Relaxed structures from a DFT study of H2 adsorbed on Al/Ni-terminated NiAl(110) precovered with 12.8 Al per nm²

They can include metastable forms and reference structures, such as a clean host or a free molecule. Learned potentials proposed many of the starting structures, and made any amorphous part.

A slab (Al44H2Ni32), relaxed in rev-vdW-DF2 with the first 32 atoms held:
78
Lattice="9.9787 0 0 -3.3262 9.408 0 0 0 25" pbc="T T F"
Ni 0 0 6
Al 2.495 0 6
Ni 4.989 0 6
Al 7.484 0 6
Al -0.832 2.352 6
Ni 1.663 2.352 6
Al 4.158 2.352 6
Ni 6.652 2.352 6
Ni -1.663 4.704 6
Al 0.832 4.704 6
Ni 3.326 4.704 6
Al 5.821 4.704 6
Al -2.495 7.056 6
Ni 0 7.056 6
Al 2.495 7.056 6
Ni 4.989 7.056 6
Al 0.832 1.176 8.037
Ni 3.326 1.176 8.037
Al 5.821 1.176 8.037
Ni 8.316 1.176 8.037
Ni 0 3.528 8.037
Al 2.495 3.528 8.037
Ni 4.989 3.528 8.037
Al 7.484 3.528 8.037
Al -0.832 5.88 8.037
Ni 1.663 5.88 8.037
Al 4.158 5.88 8.037
Ni 6.653 5.88 8.037
Ni -1.663 8.232 8.037
Al 0.832 8.232 8.037
Ni 3.326 8.232 8.037
Al 5.821 8.232 8.037
Ni 0 0 10.071
Ni 4.989 0 10.07
Al 7.493 0.013 10.056
Al 9.138 2.34 10.056
Ni 1.663 2.352 10.07
Al 4.167 2.365 10.057
Ni 6.652 2.352 10.072
Ni -1.663 4.704 10.07
Al 0.841 4.717 10.057
Ni 3.326 4.704 10.072
Al 5.812 4.691 10.056
Al 2.486 7.043 10.056
Al -2.486 7.069 10.056
Ni 0 7.056 10.072
Ni 4.989 7.056 10.07
Al -0.84 9.395 10.056
Ni 3.326 1.176 12.036
Ni 0 3.528 12.036
Ni 6.653 5.88 12.034
Ni 3.326 8.232 12.034
Al 0.833 1.179 12.121
Al 5.819 1.173 12.121
Ni 8.316 1.176 12.11
Al 2.493 3.525 12.121
Ni 4.989 3.528 12.111
Al 7.486 3.531 12.121
Al -0.833 5.877 12.121
Ni 1.663 5.88 12.111
Al 4.16 5.883 12.121
Ni -1.663 8.232 12.11
Al 0.834 8.235 12.121
Al 5.819 8.229 12.121
Al 2.571 0.107 14.13
Al 4.081 2.244 14.13
Al -0.756 2.46 14.13
Al 0.755 4.596 14.13
Al 5.898 4.813 14.129
Al 7.409 6.948 14.129
Al 2.572 7.165 14.129
Al 4.081 9.301 14.129
Al 0 -0.001 14.685
Al 6.652 2.353 14.686
Al 3.327 4.705 14.685
Al 0.001 7.056 14.686
H 5.012 7.09 17.269
H 5.012 7.088 18.021

A slab (Al44H2Ni32), relaxed in rev-vdW-DF2 with the first 32 atoms held:
78
Lattice="9.9787 0 0 -3.3262 9.408 0 0 0 25" pbc="T T F"
Ni 0 0 6
Al 2.495 0 6
Ni 4.989 0 6
Al 7.484 0 6
Al -0.832 2.352 6
Ni 1.663 2.352 6
Al 4.158 2.352 6
Ni 6.652 2.352 6
Ni -1.663 4.704 6
Al 0.832 4.704 6
Ni 3.326 4.704 6
Al 5.821 4.704 6
Al -2.495 7.056 6
Ni 0 7.056 6
Al 2.495 7.056 6
Ni 4.989 7.056 6
Al 0.832 1.176 8.037
Ni 3.326 1.176 8.037
Al 5.821 1.176 8.037
Ni 8.316 1.176 8.037
Ni 0 3.528 8.037
Al 2.495 3.528 8.037
Ni 4.989 3.528 8.037
Al 7.484 3.528 8.037
Al -0.832 5.88 8.037
Ni 1.663 5.88 8.037
Al 4.158 5.88 8.037
Ni 6.653 5.88 8.037
Ni -1.663 8.232 8.037
Al 0.832 8.232 8.037
Ni 3.326 8.232 8.037
Al 5.821 8.232 8.037
Ni 0 0 10.072
Ni 4.989 0 10.07
Al 7.493 0.013 10.056
Al 9.138 2.34 10.056
Ni 1.663 2.352 10.07
Al 4.167 2.365 10.056
Ni 6.653 2.352 10.071
Ni -1.663 4.704 10.07
Al 0.841 4.717 10.057
Ni 3.326 4.704 10.072
Al 5.812 4.691 10.056
Al 2.486 7.043 10.056
Al -2.486 7.069 10.057
Ni 0 7.056 10.072
Ni 4.989 7.056 10.07
Al -0.841 9.395 10.056
Ni 3.326 1.176 12.034
Ni 0 3.528 12.036
Ni 6.653 5.88 12.036
Ni 3.327 8.232 12.034
Al 0.834 1.179 12.121
Al 5.819 1.173 12.121
Ni 8.316 1.176 12.111
Al 2.493 3.525 12.121
Ni 4.989 3.528 12.111
Al 7.486 3.531 12.121
Al -0.833 5.878 12.121
Ni 1.663 5.88 12.111
Al 4.16 5.883 12.121
Ni -1.663 8.232 12.111
Al 0.834 8.235 12.121
Al 5.819 8.229 12.121
Al 2.571 0.109 14.129
Al 4.081 2.244 14.129
Al -0.755 2.46 14.13
Al 0.755 4.596 14.13
Al 5.897 4.812 14.13
Al 7.408 6.948 14.13
Al 2.572 7.164 14.129
Al 4.082 9.3 14.129
Al 0 0 14.686
Al 6.652 2.352 14.685
Al 3.326 4.704 14.686
Al 0.001 7.057 14.685
H 5.028 0.054 17.277
H 5.032 0.055 18.029

A slab (Al44H2Ni32), relaxed in rev-vdW-DF2 with the first 32 atoms held:
78
Lattice="9.9787 0 0 -3.3262 9.408 0 0 0 25" pbc="T T F"
Ni 0 0 6
Al 2.495 0 6
Ni 4.989 0 6
Al 7.484 0 6
Al -0.832 2.352 6
Ni 1.663 2.352 6
Al 4.158 2.352 6
Ni 6.652 2.352 6
Ni -1.663 4.704 6
Al 0.832 4.704 6
Ni 3.326 4.704 6
Al 5.821 4.704 6
Al -2.495 7.056 6
Ni 0 7.056 6
Al 2.495 7.056 6
Ni 4.989 7.056 6
Al 0.832 1.176 8.037
Ni 3.326 1.176 8.037
Al 5.821 1.176 8.037
Ni 8.316 1.176 8.037
Ni 0 3.528 8.037
Al 2.495 3.528 8.037
Ni 4.989 3.528 8.037
Al 7.484 3.528 8.037
Al -0.832 5.88 8.037
Ni 1.663 5.88 8.037
Al 4.158 5.88 8.037
Ni 6.653 5.88 8.037
Ni -1.663 8.232 8.037
Al 0.832 8.232 8.037
Ni 3.326 8.232 8.037
Al 5.821 8.232 8.037
Ni 0 0 10.072
Ni 4.989 0 10.07
Al 7.493 0.013 10.057
Al 9.138 2.339 10.056
Ni 1.663 2.352 10.07
Al 4.167 2.365 10.056
Ni 6.652 2.352 10.072
Ni -1.663 4.704 10.07
Al 0.841 4.717 10.056
Ni 3.326 4.704 10.072
Al 5.812 4.691 10.056
Al 2.486 7.043 10.056
Al -2.486 7.069 10.056
Ni 0 7.056 10.071
Ni 4.989 7.056 10.07
Al -0.841 9.396 10.056
Ni 3.326 1.176 12.036
Ni 0.001 3.528 12.034
Ni 6.652 5.88 12.034
Ni 3.326 8.232 12.036
Al 0.834 1.179 12.121
Al 5.819 1.173 12.121
Ni 8.315 1.176 12.111
Al 2.493 3.525 12.121
Ni 4.989 3.528 12.111
Al 7.486 3.531 12.12
Al -0.834 5.877 12.12
Ni 1.663 5.88 12.11
Al 4.16 5.883 12.121
Ni -1.663 8.232 12.111
Al 0.833 8.235 12.121
Al 5.819 8.229 12.121
Al 2.571 0.108 14.13
Al 4.082 2.244 14.13
Al -0.754 2.461 14.129
Al 0.756 4.596 14.129
Al 5.897 4.812 14.129
Al 7.407 6.948 14.129
Al 2.571 7.163 14.13
Al 4.081 9.3 14.13
Al -0.001 0 14.686
Al 6.654 2.352 14.684
Al 3.327 4.704 14.686
Al -0.001 7.056 14.685
H -1.648 4.693 17.236
H -1.658 4.692 17.989

A slab (Al44H2Ni32), relaxed in rev-vdW-DF2 with the first 32 atoms held:
78
Lattice="9.9787 0 0 -3.3262 9.408 0 0 0 25" pbc="T T F"
Ni 0 0 6
Al 2.495 0 6
Ni 4.989 0 6
Al 7.484 0 6
Al -0.832 2.352 6
Ni 1.663 2.352 6
Al 4.158 2.352 6
Ni 6.652 2.352 6
Ni -1.663 4.704 6
Al 0.832 4.704 6
Ni 3.326 4.704 6
Al 5.821 4.704 6
Al -2.495 7.056 6
Ni 0 7.056 6
Al 2.495 7.056 6
Ni 4.989 7.056 6
Al 0.832 1.176 8.037
Ni 3.326 1.176 8.037
Al 5.821 1.176 8.037
Ni 8.316 1.176 8.037
Ni 0 3.528 8.037
Al 2.495 3.528 8.037
Ni 4.989 3.528 8.037
Al 7.484 3.528 8.037
Al -0.832 5.88 8.037
Ni 1.663 5.88 8.037
Al 4.158 5.88 8.037
Ni 6.653 5.88 8.037
Ni -1.663 8.232 8.037
Al 0.832 8.232 8.037
Ni 3.326 8.232 8.037
Al 5.821 8.232 8.037
Ni 0 0 10.072
Ni 4.989 0 10.07
Al 7.493 0.013 10.057
Al 9.138 2.339 10.056
Ni 1.663 2.352 10.07
Al 4.167 2.365 10.057
Ni 6.652 2.352 10.072
Ni -1.663 4.704 10.07
Al 0.841 4.717 10.056
Ni 3.326 4.704 10.072
Al 5.812 4.691 10.056
Al 2.486 7.043 10.057
Al -2.486 7.069 10.056
Ni 0 7.056 10.072
Ni 4.989 7.056 10.07
Al -0.841 9.396 10.056
Ni 3.326 1.176 12.036
Ni 0 3.528 12.034
Ni 6.652 5.88 12.034
Ni 3.326 8.232 12.036
Al 0.833 1.179 12.121
Al 5.819 1.173 12.121
Ni 8.315 1.176 12.111
Al 2.493 3.525 12.121
Ni 4.989 3.528 12.111
Al 7.486 3.531 12.121
Al -0.834 5.877 12.121
Ni 1.663 5.88 12.111
Al 4.16 5.883 12.121
Ni -1.663 8.232 12.111
Al 0.833 8.235 12.121
Al 5.819 8.229 12.121
Al 2.571 0.108 14.13
Al 4.081 2.244 14.13
Al -0.755 2.46 14.129
Al 0.755 4.596 14.129
Al 5.897 4.813 14.129
Al 7.407 6.948 14.129
Al 2.571 7.164 14.13
Al 4.081 9.3 14.13
Al 0 0 14.686
Al 6.653 2.353 14.685
Al 3.326 4.704 14.686
Al -0.001 7.056 14.686
H 8.289 4.695 17.304
H 8.267 4.714 18.056

A slab (Al44H2Ni32), relaxed in rev-vdW-DF2 with the first 32 atoms held:
78
Lattice="9.9787 0 0 -3.3262 9.408 0 0 0 25" pbc="T T F"
Ni 0 0 6
Al 2.495 0 6
Ni 4.989 0 6
Al 7.484 0 6
Al -0.832 2.352 6
Ni 1.663 2.352 6
Al 4.158 2.352 6
Ni 6.652 2.352 6
Ni -1.663 4.704 6
Al 0.832 4.704 6
Ni 3.326 4.704 6
Al 5.821 4.704 6
Al -2.495 7.056 6
Ni 0 7.056 6
Al 2.495 7.056 6
Ni 4.989 7.056 6
Al 0.832 1.176 8.037
Ni 3.326 1.176 8.037
Al 5.821 1.176 8.037
Ni 8.316 1.176 8.037
Ni 0 3.528 8.037
Al 2.495 3.528 8.037
Ni 4.989 3.528 8.037
Al 7.484 3.528 8.037
Al -0.832 5.88 8.037
Ni 1.663 5.88 8.037
Al 4.158 5.88 8.037
Ni 6.653 5.88 8.037
Ni -1.663 8.232 8.037
Al 0.832 8.232 8.037
Ni 3.326 8.232 8.037
Al 5.821 8.232 8.037
Ni 0 0 10.072
Ni 4.989 0 10.07
Al 7.493 0.013 10.056
Al 9.138 2.339 10.057
Ni 1.663 2.352 10.07
Al 4.167 2.365 10.056
Ni 6.653 2.352 10.072
Ni -1.663 4.704 10.07
Al 0.841 4.717 10.056
Ni 3.326 4.704 10.072
Al 5.812 4.691 10.057
Al 2.486 7.043 10.056
Al -2.486 7.069 10.056
Ni 0 7.056 10.071
Ni 4.989 7.056 10.07
Al -0.841 9.395 10.056
Ni 3.326 1.176 12.034
Ni 0 3.528 12.036
Ni 6.653 5.88 12.036
Ni 3.327 8.232 12.034
Al 0.834 1.179 12.121
Al 5.819 1.173 12.121
Ni 8.315 1.176 12.111
Al 2.493 3.525 12.121
Ni 4.989 3.528 12.111
Al 7.486 3.531 12.121
Al -0.833 5.877 12.121
Ni 1.663 5.88 12.111
Al 4.16 5.883 12.121
Ni -1.663 8.232 12.111
Al 0.834 8.235 12.121
Al 5.819 8.229 12.121
Al 2.571 0.108 14.129
Al 4.081 2.244 14.129
Al -0.755 2.46 14.13
Al 0.755 4.596 14.13
Al 5.897 4.812 14.13
Al 7.408 6.948 14.13
Al 2.571 7.164 14.129
Al 4.081 9.3 14.129
Al 0 0 14.686
Al 6.652 2.351 14.685
Al 3.326 4.704 14.686
Al 0 7.057 14.685
H 1.673 9.383 17.276
H 1.671 9.39 18.029
